Relaxed structures from a DFT study of an adlayer of CN on Si-terminated CoSi2(111)

They can include metastable forms and reference structures, such as a clean host or a free molecule. Learned potentials proposed many of the starting structures, and made any amorphous part.

A slab (C10Co36N10Si72), relaxed in rev-vdW-DF2 with the first 54 atoms held:
128
Lattice="11.3475 0 0 -5.6737 9.8272 0 0 0 27.5" pbc="T T F"
Si 0 2.184 6
Si 3.783 2.184 6
Si 7.565 2.184 6
Si -1.891 5.46 6
Si 1.891 5.46 6
Si 5.674 5.46 6
Si -3.782 8.735 6
Si 0 8.735 6
Si 3.783 8.735 6
Co 1.891 1.092 6.772
Co 5.674 1.092 6.772
Co 9.456 1.092 6.772
Co 0 4.368 6.772
Co 3.783 4.368 6.772
Co 7.565 4.368 6.772
Co -1.891 7.643 6.772
Co 1.891 7.643 6.772
Co 5.674 7.643 6.772
Si 0 0 7.544
Si 3.783 0 7.544
Si 7.565 0 7.544
Si -1.891 3.276 7.544
Si 1.891 3.276 7.544
Si 5.674 3.276 7.544
Si -3.783 6.552 7.544
Si 0 6.552 7.544
Si 3.783 6.552 7.544
Si 1.891 1.092 9.088
Si 5.674 1.092 9.088
Si 9.456 1.092 9.088
Si 0 4.368 9.088
Si 3.783 4.368 9.088
Si 7.565 4.368 9.088
Si -1.891 7.643 9.088
Si 1.891 7.643 9.088
Si 5.674 7.643 9.088
Co 0 0 9.861
Co 3.783 0 9.861
Co 7.565 0 9.861
Co -1.891 3.276 9.861
Co 1.891 3.276 9.861
Co 5.674 3.276 9.861
Co -3.783 6.552 9.861
Co 0 6.552 9.861
Co 3.783 6.552 9.861
Si 0 2.184 10.633
Si 3.783 2.184 10.633
Si 7.565 2.184 10.633
Si -1.891 5.46 10.633
Si 1.891 5.46 10.633
Si 5.674 5.46 10.633
Si -3.782 8.735 10.633
Si 0 8.735 10.633
Si 3.783 8.735 10.633
Si 3.772 -0.001 12.176
Si 7.542 0.016 12.177
Si 11.336 0.011 12.185
Si 1.893 3.276 12.177
Si 5.66 3.299 12.175
Si 9.445 3.272 12.175
Si -0.013 6.54 12.174
Si 3.766 6.573 12.178
Si 7.55 6.557 12.176
Co -1.909 5.449 12.946
Co -0.013 8.723 12.939
Co 0.001 2.198 12.964
Co 3.785 2.18 12.952
Co 7.546 2.201 12.961
Co 1.887 5.457 12.953
Co 5.653 5.489 12.96
Co -3.79 8.739 12.964
Co 3.755 8.762 12.963
Si 1.888 1.094 13.727
Si 5.672 1.082 13.713
Si 9.447 1.123 13.725
Si -0.005 4.375 13.73
Si 3.777 4.364 13.718
Si 7.535 4.38 13.726
Si -1.912 7.636 13.713
Si 1.885 7.638 13.717
Si 5.653 7.681 13.728
Si 0.026 2.187 15.245
Si 3.817 2.152 15.215
Si 7.527 2.211 15.235
Si -1.914 5.427 15.197
Si 1.897 5.45 15.22
Si 5.628 5.551 15.224
Si -3.798 8.746 15.25
Si -0.025 8.681 15.183
Si 3.727 8.825 15.241
Co 5.667 1.006 16.097
Co 1.892 1.114 16.094
Co 9.444 1.194 16.092
Co 3.766 4.328 16.09
Co -0.031 4.422 16.131
Co 7.473 4.43 16.115
Co -1.918 7.608 16.101
Co 1.864 7.629 16.109
Co 5.584 7.75 16.098
Si 1.928 3.246 16.675
Si -1.872 3.314 16.685
Si 5.643 3.318 16.664
Si -0.03 6.551 16.677
Si 3.756 6.637 16.688
Si 7.554 6.568 16.698
Si -1.849 9.738 16.679
Si 1.831 9.767 16.684
Si -0.033 0.091 16.806
C 2.451 0.798 17.789
C 8.892 0.854 17.774
C 5.639 1.659 17.779
C 0.514 4.059 17.82
C 8.051 4.143 17.805
C 3.848 4.963 17.779
C 6.121 7.426 17.784
C -1.645 7.102 17.883
C 1.438 7.379 17.915
N 3.247 0.278 18.534
N 8.091 0.329 18.511
N 5.614 2.624 18.506
N 8.891 3.671 18.533
N 3.889 5.902 18.533
N 6.906 6.896 18.532
N 1.326 3.55 18.552
C -0.035 0.218 18.663
N -1.519 6.675 18.979
N 1.254 7.219 19.071
N -0.039 0.338 19.824

A slab (C10Co36N10Si72), relaxed in rev-vdW-DF2 with the first 54 atoms held:
128
Lattice="11.3475 0 0 -5.6737 9.8272 0 0 0 27.5" pbc="T T F"
Si 0 2.184 6
Si 3.783 2.184 6
Si 7.565 2.184 6
Si -1.891 5.46 6
Si 1.891 5.46 6
Si 5.674 5.46 6
Si -3.782 8.735 6
Si 0 8.735 6
Si 3.783 8.735 6
Co 1.891 1.092 6.772
Co 5.674 1.092 6.772
Co 9.456 1.092 6.772
Co 0 4.368 6.772
Co 3.783 4.368 6.772
Co 7.565 4.368 6.772
Co -1.891 7.643 6.772
Co 1.891 7.643 6.772
Co 5.674 7.643 6.772
Si 0 0 7.544
Si 3.783 0 7.544
Si 7.565 0 7.544
Si -1.891 3.276 7.544
Si 1.891 3.276 7.544
Si 5.674 3.276 7.544
Si -3.783 6.552 7.544
Si 0 6.552 7.544
Si 3.783 6.552 7.544
Si 1.891 1.092 9.088
Si 5.674 1.092 9.088
Si 9.456 1.092 9.088
Si 0 4.368 9.088
Si 3.783 4.368 9.088
Si 7.565 4.368 9.088
Si -1.891 7.643 9.088
Si 1.891 7.643 9.088
Si 5.674 7.643 9.088
Co 0 0 9.861
Co 3.783 0 9.861
Co 7.565 0 9.861
Co -1.891 3.276 9.861
Co 1.891 3.276 9.861
Co 5.674 3.276 9.861
Co -3.783 6.552 9.861
Co 0 6.552 9.861
Co 3.783 6.552 9.861
Si 0 2.184 10.633
Si 3.783 2.184 10.633
Si 7.565 2.184 10.633
Si -1.891 5.46 10.633
Si 1.891 5.46 10.633
Si 5.674 5.46 10.633
Si -3.782 8.735 10.633
Si 0 8.735 10.633
Si 3.783 8.735 10.633
Si 3.768 0.019 12.175
Si 11.331 0.013 12.174
Si 1.886 3.29 12.181
Si 5.669 3.286 12.178
Si 9.444 3.274 12.182
Si -0.02 6.549 12.176
Si 3.768 6.553 12.176
Si 7.548 6.574 12.175
Si 1.875 9.81 12.176
Co 7.551 2.158 12.948
Co -0.022 8.728 12.948
Co 0.003 2.193 12.967
Co 3.78 2.207 12.963
Co -1.916 5.467 12.954
Co 1.872 5.469 12.961
Co 5.666 5.473 12.956
Co 3.772 8.733 12.955
Co -3.8 8.765 12.955
Si 1.894 1.124 13.745
Si 5.647 1.082 13.72
Si 9.465 1.09 13.711
Si -0.02 4.375 13.727
Si 3.768 4.392 13.731
Si 7.544 4.353 13.699
Si -1.919 7.648 13.717
Si 1.873 7.647 13.722
Si 5.665 7.652 13.727
Si 7.547 2.101 15.201
Si 3.786 2.246 15.242
Si -1.965 5.463 15.216
Si 1.83 5.463 15.244
Si 5.679 5.479 15.228
Si -0.057 8.705 15.206
Si 3.743 8.722 15.217
Si -3.81 8.802 15.207
Si 0.021 2.208 15.251
Co 5.658 1.065 16.114
Co 9.503 1.086 16.08
Co 7.544 4.276 16.057
Co -0.028 4.408 16.094
Co 3.761 4.454 16.096
Co -1.938 7.654 16.114
Co 1.872 7.683 16.105
Co 5.709 7.684 16.117
Co 1.961 1.162 16.152
Si 9.397 3.223 16.628
Si 3.762 0.004 16.686
Si 11.334 0.001 16.677
Si 5.713 3.212 16.667
Si -0.106 6.543 16.696
Si -3.797 6.6 16.71
Si 3.713 6.582 16.675
Si 1.835 9.818 16.695
Si 1.894 3.36 16.82
C 7.531 4.883 17.748
C 1.367 0.846 17.828
C 8.973 0.789 17.784
C -0.601 4.089 17.785
C 4.35 4.146 17.774
C 1.331 7.355 17.805
C 5.107 7.449 17.807
C 5.218 0.817 17.916
C -2.272 8.122 17.896
N 8.153 0.331 18.542
N 0.514 0.374 18.542
N -1.407 3.568 18.517
N 5.172 3.657 18.509
N 7.488 5.817 18.51
N 4.254 7.012 18.541
N 0.516 6.872 18.553
C 1.897 3.495 18.673
N -2.586 8.388 19.005
N 4.939 0.723 19.061
N 1.902 3.625 19.833

A slab (C11Co36N11Si72), relaxed in rev-vdW-DF2 with the first 54 atoms held:
130
Lattice="11.3475 0 0 -5.6737 9.8272 0 0 0 27.5" pbc="T T F"
Si 0 2.184 6
Si 3.783 2.184 6
Si 7.565 2.184 6
Si -1.891 5.46 6
Si 1.891 5.46 6
Si 5.674 5.46 6
Si -3.782 8.735 6
Si 0 8.735 6
Si 3.783 8.735 6
Co 1.891 1.092 6.772
Co 5.674 1.092 6.772
Co 9.456 1.092 6.772
Co 0 4.368 6.772
Co 3.783 4.368 6.772
Co 7.565 4.368 6.772
Co -1.891 7.643 6.772
Co 1.891 7.643 6.772
Co 5.674 7.643 6.772
Si 0 0 7.544
Si 3.783 0 7.544
Si 7.565 0 7.544
Si -1.891 3.276 7.544
Si 1.891 3.276 7.544
Si 5.674 3.276 7.544
Si -3.783 6.552 7.544
Si 0 6.552 7.544
Si 3.783 6.552 7.544
Si 1.891 1.092 9.088
Si 5.674 1.092 9.088
Si 9.456 1.092 9.088
Si 0 4.368 9.088
Si 3.783 4.368 9.088
Si 7.565 4.368 9.088
Si -1.891 7.643 9.088
Si 1.891 7.643 9.088
Si 5.674 7.643 9.088
Co 0 0 9.861
Co 3.783 0 9.861
Co 7.565 0 9.861
Co -1.891 3.276 9.861
Co 1.891 3.276 9.861
Co 5.674 3.276 9.861
Co -3.783 6.552 9.861
Co 0 6.552 9.861
Co 3.783 6.552 9.861
Si 0 2.184 10.633
Si 3.783 2.184 10.633
Si 7.565 2.184 10.633
Si -1.891 5.46 10.633
Si 1.891 5.46 10.633
Si 5.674 5.46 10.633
Si -3.782 8.735 10.633
Si 0 8.735 10.633
Si 3.783 8.735 10.633
Si 11.33 0.018 12.181
Si 1.897 3.283 12.181
Si 5.662 3.277 12.178
Si 9.433 3.288 12.185
Si 0.008 6.548 12.178
Si 3.794 6.568 12.179
Si 7.551 6.563 12.184
Si -1.907 9.816 12.178
Si 1.875 9.824 12.178
Co -0.006 2.211 12.941
Co 3.781 2.168 12.943
Co -0.015 8.721 12.947
Co 7.54 2.175 12.953
Co -1.899 5.481 12.95
Co 1.921 5.467 12.952
Co 5.672 5.46 12.954
Co -3.807 8.746 12.961
Co 3.772 8.75 12.959
Si 1.871 1.102 13.716
Si 5.666 1.075 13.732
Si 9.447 1.117 13.717
Si -0.001 4.403 13.695
Si 3.801 4.353 13.728
Si 7.569 4.368 13.715
Si 5.656 7.642 13.737
Si -1.924 7.652 13.737
Si 1.889 7.65 13.726
Si 3.779 2.13 15.196
Si 7.509 2.183 15.233
Si -0.023 2.3 15.215
Si 5.699 5.441 15.237
Si -1.921 5.501 15.249
Si 1.971 5.462 15.215
Si -0.039 8.706 15.2
Si -3.836 8.763 15.247
Si 3.747 8.775 15.232
Co 0.007 4.489 16.031
Co 5.622 1.043 16.14
Co 1.821 1.167 16.081
Co 9.461 1.195 16.062
Co 3.825 4.319 16.115
Co 7.581 4.384 16.055
Co 5.61 7.623 16.097
Co -1.977 7.706 16.115
Co 1.861 7.683 16.116
Si -0.049 0.11 16.633
Si 1.936 3.284 16.697
Si 3.822 6.463 16.709
Si 0.017 6.588 16.654
Si 1.822 9.81 16.746
Si 5.632 3.154 16.791
Si -1.854 3.362 16.778
Si 7.513 6.55 16.802
Si -1.922 9.804 16.79
C 7.179 3.933 17.749
C 0.512 4.189 17.733
C 2.24 0.803 17.799
C 8.979 0.847 17.758
C 2.363 7.275 17.804
C -1.403 7.36 17.796
C 5.577 8.303 17.771
C 5.568 0.524 17.934
C 3.915 3.837 17.921
N 1.217 3.612 18.522
N 3.161 6.749 18.542
N -0.567 6.868 18.515
N 5.572 9.267 18.495
N 2.863 0.201 18.63
N 8.291 0.274 18.562
N 6.57 3.298 18.569
C -1.781 3.441 18.636
C 7.459 6.526 18.655
N 5.582 0.155 19.057
N 3.908 3.49 19.051
N -1.742 3.518 19.799
N 7.401 6.522 19.82

A slab (C11Co36N11Si72), relaxed in rev-vdW-DF2 with the first 54 atoms held:
130
Lattice="11.3475 0 0 -5.6737 9.8272 0 0 0 27.5" pbc="T T F"
Si 0 2.184 6
Si 3.783 2.184 6
Si 7.565 2.184 6
Si -1.891 5.46 6
Si 1.891 5.46 6
Si 5.674 5.46 6
Si -3.782 8.735 6
Si 0 8.735 6
Si 3.783 8.735 6
Co 1.891 1.092 6.772
Co 5.674 1.092 6.772
Co 9.456 1.092 6.772
Co 0 4.368 6.772
Co 3.783 4.368 6.772
Co 7.565 4.368 6.772
Co -1.891 7.643 6.772
Co 1.891 7.643 6.772
Co 5.674 7.643 6.772
Si 0 0 7.544
Si 3.783 0 7.544
Si 7.565 0 7.544
Si -1.891 3.276 7.544
Si 1.891 3.276 7.544
Si 5.674 3.276 7.544
Si -3.783 6.552 7.544
Si 0 6.552 7.544
Si 3.783 6.552 7.544
Si 1.891 1.092 9.088
Si 5.674 1.092 9.088
Si 9.456 1.092 9.088
Si 0 4.368 9.088
Si 3.783 4.368 9.088
Si 7.565 4.368 9.088
Si -1.891 7.643 9.088
Si 1.891 7.643 9.088
Si 5.674 7.643 9.088
Co 0 0 9.861
Co 3.783 0 9.861
Co 7.565 0 9.861
Co -1.891 3.276 9.861
Co 1.891 3.276 9.861
Co 5.674 3.276 9.861
Co -3.783 6.552 9.861
Co 0 6.552 9.861
Co 3.783 6.552 9.861
Si 0 2.184 10.633
Si 3.783 2.184 10.633
Si 7.565 2.184 10.633
Si -1.891 5.46 10.633
Si 1.891 5.46 10.633
Si 5.674 5.46 10.633
Si -3.782 8.735 10.633
Si 0 8.735 10.633
Si 3.783 8.735 10.633
Si -0.007 0.011 12.181
Si 3.78 0.002 12.179
Si 7.559 0.001 12.182
Si 1.893 3.274 12.176
Si 5.67 3.288 12.173
Si 9.443 3.283 12.18
Si -0.016 6.549 12.185
Si 3.759 6.562 12.173
Si 7.536 6.566 12.178
Co -0.007 2.197 12.947
Co 3.793 2.181 12.944
Co 5.637 5.478 12.949
Co 7.56 2.186 12.956
Co 1.881 5.449 12.952
Co -1.925 5.471 12.954
Co -0.01 8.733 12.964
Co 3.782 8.739 12.951
Co -3.785 8.751 12.959
Si 1.88 1.112 13.71
Si 5.683 1.091 13.732
Si 9.458 1.1 13.724
Si -0.03 4.374 13.708
Si 3.765 4.362 13.733
Si 7.532 4.371 13.702
Si -1.911 7.648 13.735
Si 1.896 7.637 13.702
Si 5.673 7.664 13.738
Si -0.008 2.214 15.241
Si 3.81 2.158 15.193
Si 7.562 2.2 15.239
Si 1.838 5.429 15.216
Si -1.982 5.459 15.224
Si 5.598 5.49 15.203
Si -0.012 8.699 15.22
Si 3.789 8.748 15.227
Si -3.783 8.815 15.238
Co 7.486 4.383 16.008
Co 5.699 1.079 16.139
Co 9.488 1.118 16.072
Co 1.896 1.174 16.067
Co -0.09 4.43 16.061
Co 1.923 7.632 16.056
Co -1.906 7.673 16.138
Co 5.712 7.715 16.122
Co 3.753 4.341 16.152
Si 1.885 3.279 16.727
Si 9.39 3.296 16.732
Si -0.08 6.548 16.686
Si 3.737 6.509 16.681
Si -3.786 6.636 16.679
Si -1.812 9.812 16.72
Si 1.864 9.773 16.654
Si 0.036 0.076 16.813
Si 5.592 3.228 16.781
C 9.004 0.677 17.759
C 2.462 0.92 17.763
C 0.347 4.021 17.76
C 1.407 7.32 17.765
C 5.109 7.42 17.799
C 7.1 5.284 17.87
C 5.809 1.454 17.965
C 3.786 4.016 17.988
N 6.543 4.225 17.971
C -2.271 7.45 17.96
N 8.253 0.078 18.489
N 3.256 0.438 18.532
N 1.075 3.444 18.528
N 0.596 6.86 18.53
N 4.274 6.94 18.528
C 9.224 3.397 18.573
C 0.086 0.16 18.669
N 5.928 1.663 19.12
N -2.55 7.306 19.098
N 3.833 3.84 19.153
N 9.1 3.501 19.729
N 0.103 0.23 19.834

A slab (C11Co36N11Si72), relaxed in rev-vdW-DF2 with the first 54 atoms held:
130
Lattice="11.3475 0 0 -5.6737 9.8272 0 0 0 27.5" pbc="T T F"
Si 0 2.184 6
Si 3.783 2.184 6
Si 7.565 2.184 6
Si -1.891 5.46 6
Si 1.891 5.46 6
Si 5.674 5.46 6
Si -3.782 8.735 6
Si 0 8.735 6
Si 3.783 8.735 6
Co 1.891 1.092 6.772
Co 5.674 1.092 6.772
Co 9.456 1.092 6.772
Co 0 4.368 6.772
Co 3.783 4.368 6.772
Co 7.565 4.368 6.772
Co -1.891 7.643 6.772
Co 1.891 7.643 6.772
Co 5.674 7.643 6.772
Si 0 0 7.544
Si 3.783 0 7.544
Si 7.565 0 7.544
Si -1.891 3.276 7.544
Si 1.891 3.276 7.544
Si 5.674 3.276 7.544
Si -3.783 6.552 7.544
Si 0 6.552 7.544
Si 3.783 6.552 7.544
Si 1.891 1.092 9.088
Si 5.674 1.092 9.088
Si 9.456 1.092 9.088
Si 0 4.368 9.088
Si 3.783 4.368 9.088
Si 7.565 4.368 9.088
Si -1.891 7.643 9.088
Si 1.891 7.643 9.088
Si 5.674 7.643 9.088
Co 0 0 9.861
Co 3.783 0 9.861
Co 7.565 0 9.861
Co -1.891 3.276 9.861
Co 1.891 3.276 9.861
Co 5.674 3.276 9.861
Co -3.783 6.552 9.861
Co 0 6.552 9.861
Co 3.783 6.552 9.861
Si 0 2.184 10.633
Si 3.783 2.184 10.633
Si 7.565 2.184 10.633
Si -1.891 5.46 10.633
Si 1.891 5.46 10.633
Si 5.674 5.46 10.633
Si -3.782 8.735 10.633
Si 0 8.735 10.633
Si 3.783 8.735 10.633
Si 7.569 0.01 12.178
Si 1.885 3.262 12.187
Si 5.665 3.28 12.174
Si 9.418 3.299 12.185
Si 3.768 6.547 12.181
Si 7.556 6.546 12.175
Si -0.007 6.575 12.184
Si -5.663 9.82 12.179
Si -1.878 9.821 12.175
Co -0.044 2.186 12.922
Co 1.872 5.453 12.947
Co 5.656 5.457 12.938
Co -3.756 8.721 12.939
Co 3.796 8.734 12.94
Co 3.803 2.163 12.958
Co 7.533 2.19 12.981
Co -1.895 5.492 12.977
Co 0.013 8.758 12.977
Si 1.869 1.095 13.666
Si 9.424 1.09 13.717
Si 3.763 4.337 13.713
Si -0.027 4.362 13.714
Si 7.56 4.386 13.72
Si 1.905 7.642 13.713
Si 5.7 7.649 13.712
Si 5.665 1.096 13.809
Si -1.87 7.665 13.78
Si -0.127 2.183 15.195
Si 1.829 5.443 15.205
Si 5.601 5.442 15.186
Si 3.815 8.73 15.2
Si -3.669 8.773 15.239
Si 0.024 8.796 15.245
Si 3.75 2.049 15.268
Si 7.522 2.237 15.263
Si -1.896 5.497 15.271
Co 1.757 1.141 15.961
Co 9.366 1.103 16.095
Co -0.056 4.323 16.081
Co 3.745 4.347 16.055
Co 7.538 4.432 16.074
Co 1.948 7.621 16.084
Co 5.727 7.663 16.066
Co -1.774 7.716 16.203
Co 5.685 1.049 16.341
Si 1.783 3.226 16.611
Si -3.795 6.573 16.637
Si -5.643 9.8 16.627
Si 5.572 3.264 16.708
Si 3.768 6.479 16.657
Si 0.076 6.601 16.695
Si 1.927 9.821 16.689
Si 9.384 3.289 16.811
C 2.354 0.792 17.555
Si -1.215 9.452 17.749
C 9.974 0.799 17.769
C 3.2 4.008 17.756
C 6.879 4.348 17.761
C 0.052 4.929 17.773
C 5.251 7.235 17.756
C -2.45 7.389 17.835
C 2.138 8.166 17.846
C 6.395 1.261 18.036
N 10.839 0.338 18.476
N 3.049 0.444 18.471
N 2.403 3.531 18.522
N 6.007 4.015 18.521
N 0.165 5.877 18.513
N 4.484 6.668 18.494
N -3.287 6.878 18.544
C 9.386 3.351 18.664
N 2.391 8.637 18.904
N 6.945 1.424 19.07
N -0.537 8.784 19.195
N -1.904 3.449 19.825
C -0.323 8.394 20.297

A slab (C11Co36N11Si72), relaxed in rev-vdW-DF2 with the first 54 atoms held:
130
Lattice="11.3475 0 0 -5.6737 9.8272 0 0 0 27.5" pbc="T T F"
Si 0 2.184 6
Si 3.783 2.184 6
Si 7.565 2.184 6
Si -1.891 5.46 6
Si 1.891 5.46 6
Si 5.674 5.46 6
Si -3.782 8.735 6
Si 0 8.735 6
Si 3.783 8.735 6
Co 1.891 1.092 6.772
Co 5.674 1.092 6.772
Co 9.456 1.092 6.772
Co 0 4.368 6.772
Co 3.783 4.368 6.772
Co 7.565 4.368 6.772
Co -1.891 7.643 6.772
Co 1.891 7.643 6.772
Co 5.674 7.643 6.772
Si 0 0 7.544
Si 3.783 0 7.544
Si 7.565 0 7.544
Si -1.891 3.276 7.544
Si 1.891 3.276 7.544
Si 5.674 3.276 7.544
Si -3.783 6.552 7.544
Si 0 6.552 7.544
Si 3.783 6.552 7.544
Si 1.891 1.092 9.088
Si 5.674 1.092 9.088
Si 9.456 1.092 9.088
Si 0 4.368 9.088
Si 3.783 4.368 9.088
Si 7.565 4.368 9.088
Si -1.891 7.643 9.088
Si 1.891 7.643 9.088
Si 5.674 7.643 9.088
Co 0 0 9.861
Co 3.783 0 9.861
Co 7.565 0 9.861
Co -1.891 3.276 9.861
Co 1.891 3.276 9.861
Co 5.674 3.276 9.861
Co -3.783 6.552 9.861
Co 0 6.552 9.861
Co 3.783 6.552 9.861
Si 0 2.184 10.633
Si 3.783 2.184 10.633
Si 7.565 2.184 10.633
Si -1.891 5.46 10.633
Si 1.891 5.46 10.633
Si 5.674 5.46 10.633
Si -3.782 8.735 10.633
Si 0 8.735 10.633
Si 3.783 8.735 10.633
Si 7.588 0.02 12.178
Si -1.894 3.3 12.192
Si 1.882 3.258 12.184
Si 5.665 3.272 12.181
Si 3.777 6.54 12.184
Si 7.568 6.544 12.182
Si 0.001 6.552 12.179
Si -5.669 9.823 12.179
Si -1.881 9.812 12.174
Co 3.775 2.165 12.945
Co -3.78 8.729 12.935
Co 0.04 8.747 12.918
Co -0.015 2.18 12.958
Co 7.561 2.207 12.956
Co 1.879 5.44 12.954
Co -1.882 5.486 12.995
Co 5.669 5.452 12.951
Co 3.794 8.732 12.952
Si 1.872 1.08 13.726
Si 5.678 1.101 13.718
Si 9.438 1.097 13.715
Si 3.775 4.344 13.721
Si -0.019 4.358 13.744
Si 7.576 4.389 13.73
Si 1.904 7.633 13.711
Si 5.69 7.64 13.724
Si -1.866 7.676 13.714
Si 3.725 2.089 15.23
Si -0.065 2.162 15.237
Si 7.54 2.243 15.237
Si 1.845 5.417 15.222
Si 5.65 5.441 15.219
Si -3.717 8.714 15.226
Si 3.789 8.723 15.216
Si 0.026 8.77 15.18
Si -1.878 5.542 15.297
Co 1.838 1.058 16.105
Co 5.66 1.055 16.105
Co 9.382 1.109 16.083
Co -0.01 4.328 16.129
Co 3.782 4.335 16.068
Co 7.58 4.427 16.096
Co 1.929 7.579 16.071
Co 5.703 7.637 16.079
Co -1.814 7.771 16.107
Si 5.606 3.208 16.64
Si 3.755 6.469 16.643
Si 5.686 9.765 16.642
Si 7.55 0.032 16.654
Si 1.828 3.191 16.671
Si -3.748 6.588 16.709
Si -0.007 6.662 16.696
Si 9.428 3.286 16.81
C 2.118 0.682 17.805
C 5.264 0.655 17.771
C 9.93 0.761 17.763
C 3.268 4.011 17.771
C 6.972 4.122 17.775
C 0.042 5 17.807
C 5.202 7.242 17.773
C 1.941 8.199 17.764
C -2.346 7.709 18.003
N -3.298 6.942 18.4
N 10.727 0.243 18.505
N 2.478 3.529 18.547
N 6.151 3.599 18.49
N 0.063 5.957 18.544
N 4.393 6.728 18.508
N 1.976 9.118 18.544
C 9.42 3.276 18.672
N 2.338 0.322 18.931
N 5.01 0.269 18.88
Si -2.004 9.087 19.284
N 9.424 3.283 19.839
N -1.974 8.578 20.902
C -1.945 8.08 21.979

A slab (C13Co36N13Si72), relaxed in rev-vdW-DF2 with the first 54 atoms held:
134
Lattice="11.3475 0 0 -5.6737 9.8272 0 0 0 27.5" pbc="T T F"
Si 0 2.184 6
Si 3.783 2.184 6
Si 7.565 2.184 6
Si -1.891 5.46 6
Si 1.891 5.46 6
Si 5.674 5.46 6
Si -3.782 8.735 6
Si 0 8.735 6
Si 3.783 8.735 6
Co 1.891 1.092 6.772
Co 5.674 1.092 6.772
Co 9.456 1.092 6.772
Co 0 4.368 6.772
Co 3.783 4.368 6.772
Co 7.565 4.368 6.772
Co -1.891 7.643 6.772
Co 1.891 7.643 6.772
Co 5.674 7.643 6.772
Si 0 0 7.544
Si 3.783 0 7.544
Si 7.565 0 7.544
Si -1.891 3.276 7.544
Si 1.891 3.276 7.544
Si 5.674 3.276 7.544
Si -3.783 6.552 7.544
Si 0 6.552 7.544
Si 3.783 6.552 7.544
Si 1.891 1.092 9.088
Si 5.674 1.092 9.088
Si 9.456 1.092 9.088
Si 0 4.368 9.088
Si 3.783 4.368 9.088
Si 7.565 4.368 9.088
Si -1.891 7.643 9.088
Si 1.891 7.643 9.088
Si 5.674 7.643 9.088
Co 0 0 9.861
Co 3.783 0 9.861
Co 7.565 0 9.861
Co -1.891 3.276 9.861
Co 1.891 3.276 9.861
Co 5.674 3.276 9.861
Co -3.783 6.552 9.861
Co 0 6.552 9.861
Co 3.783 6.552 9.861
Si 0 2.184 10.633
Si 3.783 2.184 10.633
Si 7.565 2.184 10.633
Si -1.891 5.46 10.633
Si 1.891 5.46 10.633
Si 5.674 5.46 10.633
Si -3.782 8.735 10.633
Si 0 8.735 10.633
Si 3.783 8.735 10.633
Si 3.806 0.02 12.18
Si 1.907 3.262 12.181
Si 5.672 3.275 12.166
Si 9.441 3.297 12.183
Si 3.775 6.542 12.165
Si 7.527 6.533 12.184
Si 0.027 6.551 12.194
Si -5.649 9.823 12.175
Si 1.898 9.821 12.182
Co -0.019 2.19 12.912
Co 7.556 2.178 12.948
Co -3.746 8.73 12.915
Co 3.81 8.73 12.906
Co 3.819 2.194 12.997
Co 1.927 5.428 12.979
Co 5.605 5.432 12.986
Co -1.895 5.492 12.952
Co 0.005 8.749 12.976
Si 1.879 1.106 13.666
Si 9.459 1.08 13.704
Si 0.002 4.368 13.699
Si 7.541 4.382 13.681
Si 1.916 7.63 13.692
Si 5.705 7.645 13.705
Si 5.683 1.1 13.794
Si -1.878 7.663 13.764
Si 3.75 4.322 13.885
Si -0.049 2.201 15.2
Si 7.564 2.228 15.21
Si -1.925 5.503 15.228
Si 3.828 8.706 15.171
Si -3.686 8.796 15.195
Si -0.022 8.813 15.242
Si 3.761 2.083 15.31
Si 1.926 5.44 15.296
Si 5.475 5.495 15.284
Co 7.525 4.399 15.943
Co 1.795 1.127 15.957
Co 9.426 1.098 16.048
Co -0.077 4.346 16.014
Co 1.865 7.653 15.97
Co 5.742 7.673 16.043
Co -1.849 7.72 16.215
Co 5.741 1.066 16.281
Co 3.623 4.32 16.499
Si -3.767 6.622 16.64
Si 0.005 6.594 16.573
Si -5.614 9.791 16.647
Si 7.65 0.03 16.658
Si 5.598 3.239 16.7
Si 9.393 3.269 16.713
Si 1.693 3.193 16.885
C 2.485 0.809 17.526
C 9.97 0.781 17.746
C 0.011 4.968 17.7
C 5.257 7.213 17.658
Si -1.128 9.432 17.688
C 6.672 4.274 17.826
C 2.387 7.31 17.83
N 2.232 8.519 17.849
N 7.3 5.297 17.881
C 6.476 1.349 17.956
C -2.512 7.622 17.955
C 4.045 3.602 18.153
N 3.223 0.529 18.428
Si 3.328 5.753 18.385
N 0.12 5.925 18.431
N 10.791 0.278 18.477
C 9.307 3.411 18.555
N 4.811 6.685 18.641
C 1.281 2.919 18.676
N 7.098 1.486 18.954
N -3.019 7.553 19.025
N -0.276 8.834 19.07
N 4.311 3.115 19.203
N -2.077 3.618 19.703
N 0.964 2.667 19.77
N 2.673 5.458 19.935
C 0.208 8.528 20.11
C 2.237 5.393 21.04
